Relaxed point defects in NbGeAs (P4/nmm)

Each is one defect in a periodic cell, named by the atoms that it adds and removes. Nearby atoms may have rearranged, and its site needn't be the most stable one. Unless it was free, the lattice is the bulk crystal's, which may come from another functional.

One interstitial H atom (As16Ge16HNb16), relaxed in r2SCAN with the lattice free:
49
Lattice="-7.1731 -7.1731 0 -7.1759 7.1759 -0.003 7.1728 0.0003 -7.9944" pbc="T T T"
Ge -4.496 -2.677 -7.953
Ge -0.915 -2.68 -7.99
Ge -2.702 -0.892 -7.99
Ge 0.881 -0.884 -7.99
Ge 4.471 -0.886 -7.986
Ge -0.907 0.903 -7.99
Ge 6.26 0.903 -7.986
Ge 0.878 2.697 -7.953
Ge -0.907 4.494 -7.99
Ge 0.88 6.281 -7.99
Ge -2.691 -4.476 -7.946
Ge 2.677 0.892 -7.946
Nb -2.699 -6.273 -5.888
Nb -6.295 -2.677 -5.893
Nb -2.7 -2.677 -5.89
Nb 0.865 -2.665 -5.923
Nb -6.307 0.89 -5.92
Nb -2.687 0.888 -5.917
Nb 0.878 0.901 -5.89
Nb -2.689 4.508 -5.92
As -4.487 2.688 -5.254
As -4.497 -4.476 -4.859
As -0.913 -4.475 -4.861
As -8.083 -0.889 -4.85
As -4.498 -0.896 -4.863
As 2.676 -0.886 -4.861
As -0.903 2.699 -4.863
As -0.913 -0.887 -4.848
H -4.768 2.969 -3.734
As -6.287 -2.685 -3.11
As -2.707 -2.682 -3.108
As -9.878 0.906 -3.111
As -6.291 0.9 -3.102
As -2.712 0.913 -3.103
As 0.883 0.907 -3.108
As -6.316 4.517 -3.101
As -2.699 4.492 -3.102
Nb -4.494 -4.478 -2.075
Nb -8.083 -0.89 -2.078
Nb -4.497 -0.883 -2.075
Nb -0.916 -0.884 -2.074
Nb -8.075 2.699 -2.078
Nb -0.916 2.697 -2.075
Nb -4.498 6.275 -2.078
Nb -4.492 2.693 -1.964
Ge -6.298 -4.476 -0.013
Ge -4.496 -2.674 -0.013
Ge -11.671 0.895 -0.015
Ge -9.867 2.699 -0.015
